Relaxed crystal structures

Mg2SnSe4 (Pnma), relaxed in r2SCAN:
{"group": "Pnma", "cell": {"a": 13.679, "b": 7.915, "c": 6.534}, "sites": [["Mg", "4a", 0, 0, 0], ["Mg", "4c", 0.2314, 0.25, 0.5013], ["Sn", "4c", 0.4118, 0.25, 0.9208], ["Se", "4c", 0.0776, 0.25, 0.756], ["Se", "4c", 0.4075, 0.25, 0.3041], ["Se", "8d", 0.169, 0.5026, 0.2401]]}

MgS2 (Pa-3), relaxed in r2SCAN:
{"group": "Pa-3", "cell": {"a": 6.098}, "sites": [["Mg", "4a", 0, 0, 0], ["S", "8c", 0.401, 0.401, 0.401]]}
